Relaxed crystal structures

Li2ZrBr6 (P-31c), relaxed in r2SCAN:
{"group": "P-31c", "cell": {"a": 6.733, "c": 12.425}, "sites": [["Li", "2b", 0, 0, 0], ["Li", "2c", "1/3", "2/3", 0.25], ["Zr", "2d", "2/3", "1/3", 0.25], ["Br", "12i", 0.3494, 0.01, 0.1279]]}

Li2ZrBr6 (Fddd), relaxed in r2SCAN:
{"group": "Fddd", "origin": 1, "cell": {"a": 7.834, "b": 11.165, "c": 23.308}, "sites": [["Zr", "8a", 0, 0, 0], ["Li", "16g", 0, 0, 0.1664], ["Br", "16f", 0, 0.2358, 0], ["Br", "32h", 0.2384, 0.0065, 0.0802]]}

Li2ZrBr4Cl2 (C2/c), relaxed in r2SCAN:
{"group": "C2/c", "cell": {"a": 10.947, "b": 7.802, "c": 12.803, "beta": 116.79}, "sites": [["Zr", "4e", 0, 0.115, 0.25], ["Li", "8f", 0.17, 0.1335, 0.5793], ["Br", "8f", 0.2422, 0.1151, 0.2537], ["Br", "8f", 0.0773, 0.8789, 0.4147], ["Cl", "8f", 0.0897, 0.3402, 0.4047]]}

Li2ZrBr4Cl2 (Fddd), relaxed in r2SCAN:
{"group": "Fddd", "origin": 1, "cell": {"a": 7.58, "b": 11.076, "c": 22.909}, "sites": [["Zr", "8a", 0, 0, 0], ["Li", "16g", 0, 0, 0.1723], ["Cl", "16f", 0, 0.2244, 0], ["Br", "32h", 0.246, 0.0067, 0.0811]]}

Li2ZrBr4Cl2 (Cc), relaxed in r2SCAN:
{"group": "Cc", "cell": {"a": 11.09, "b": 7.63, "c": 12.751, "beta": 116.28}, "sites": [["Zr", "4a", 0, 0.1214, 0.25], ["Li", "4a", 0.1672, 0.1125, 0.5832], ["Li", "4a", 0.8254, 0.1444, 0.9099], ["Cl", "4a", 0.2241, 0.1206, 0.2494], ["Cl", "4a", 0.0954, 0.3392, 0.4109], ["Br", "4a", 0.7622, 0.1246, 0.248], ["Br", "4a", 0.9158, 0.3765, 0.0934], ["Br", "4a", 0.0711, 0.8687, 0.4077], ["Br", "4a", 0.922, 0.8867, 0.0818]]}

Li2ZrBr4Cl2 (Cc), relaxed in r2SCAN:
{"group": "Cc", "cell": {"a": 7.622, "b": 11.117, "c": 12.229, "beta": 111.11}, "sites": [["Zr", "4a", 0, 0.1216, 0.25], ["Li", "4a", 0.1803, 0.126, 0.5823], ["Li", "4a", 0.8226, 0.13, 0.9097], ["Cl", "4a", -0.001, 0.3462, 0.2455], ["Cl", "4a", 0.3084, 0.139, 0.4144], ["Br", "4a", 0.0075, 0.8862, 0.2528], ["Br", "4a", 0.1679, 0.1166, 0.0952], ["Br", "4a", 0.832, 0.1159, 0.4045], ["Br", "4a", 0.6686, 0.1284, 0.0797]]}

Li2ZrBr5Cl (Cc), relaxed in r2SCAN:
{"group": "Cc", "cell": {"a": 7.814, "b": 11.07, "c": 12.185, "beta": 108.66}, "sites": [["Zr", "4a", 0, 0.1259, 0.25], ["Li", "4a", 0.1689, 0.1249, 0.5771], ["Li", "4a", 0.8335, 0.1306, 0.9151], ["Br", "4a", -0.001, 0.3638, 0.2464], ["Cl", "4a", 0.2972, 0.139, 0.4067], ["Br", "4a", 0.0056, 0.8884, 0.2518], ["Br", "4a", 0.1606, 0.1202, 0.0892], ["Br", "4a", 0.8393, 0.1188, 0.4101], ["Br", "4a", 0.6808, 0.1304, 0.0877]]}

KLi3Zr2Br12 (C2), relaxed in r2SCAN:
{"group": "C2", "cell": {"a": 8.1, "b": 24.438, "c": 6.803, "beta": 122.09}, "sites": [["Zr", "2a", 0, 0.99, 0], ["Zr", "2b", 0, 0.7498, 0.5], ["K", "2a", 0, 0.1627, 0], ["Li", "2a", 0, 0.8314, 0], ["Li", "2b", 0, 0.5732, 0.5], ["Li", "2b", 0, 0.909, 0.5], ["Br", "4c", 0.217, 0.9925, 0.4576], ["Br", "4c", 0.255, 0.0622, 0.024], ["Br", "4c", 0.2126, 0.9126, 0.9683], ["Br", "4c", 0.2788, 0.2569, 0.0453], ["Br", "4c", 0.3001, 0.1697, 0.5432], ["Br", "4c", 0.2759, 0.3256, 0.5214]]}

Li4Zr2Br9Cl3 (P1), relaxed in r2SCAN:
{"group": "P1", "cell": {"a": 6.757, "b": 6.751, "c": 12.203, "alpha": 101.1, "beta": 101.2, "gamma": 110.28}, "sites": [["Zr", "1a", 0.876, 0.124, 0.25], ["Zr", "1a", 0.1249, 0.8767, 0.7502], ["Li", "1a", 0.0394, 0.2917, 0.5775], ["Li", "1a", 0.707, 0.9686, 0.9152], ["Li", "1a", 0.3091, 0.0599, 0.0819], ["Li", "1a", 0.9482, 0.6897, 0.4101], ["Cl", "1a", 0.6499, 0.3479, 0.2456], ["Cl", "1a", 0.1602, 0.4407, 0.4109], ["Cl", "1a", 0.4434, 0.1671, 0.9096], ["Br", "1a", 0.3615, 0.6379, 0.7463], ["Br", "1a", 0.1192, 0.8948, 0.2525], ["Br", "1a", 0.0492, 0.2873, 0.0938], ["Br", "1a", 0.7141, 0.9499, 0.4058], ["Br", "1a", 0.5473, 0.8067, 0.0835], ["Br", "1a", 0.8939, 0.1197, 0.7521], ["Br", "1a", 0.2783, 0.042, 0.59], ["Br", "1a", 0.9586, 0.7236, 0.9097], ["Br", "1a", 0.8026, 0.5453, 0.585]]}

Li2ZrBr4Cl2 (C2/c), relaxed in r2SCAN:
{"group": "C2/c", "cell": {"a": 6.622, "b": 11.422, "c": 12.854, "beta": 90.03}, "sites": [["Zr", "4e", 0, 0.3353, 0.25], ["Li", "4e", 0, -0.001, 0.25], ["Li", "4e", 0, 0.659, 0.25], ["Cl", "8f", 0.8385, 0.4923, 0.3548], ["Br", "8f", 0.3228, 0.3329, 0.3699], ["Br", "8f", 0.8384, 0.1723, 0.3694]]}

Li2ZrBr4Cl2 (C2/m), relaxed in r2SCAN:
{"group": "C2/m", "cell": {"a": 6.585, "b": 11.503, "c": 6.739, "beta": 108.06}, "sites": [["Zr", "2a", 0, 0, 0], ["Li", "4g", 0, 0.3399, 0], ["Cl", "4i", 0.747, 0, 0.2082], ["Br", "8j", 0.2342, 0.1621, 0.241]]}
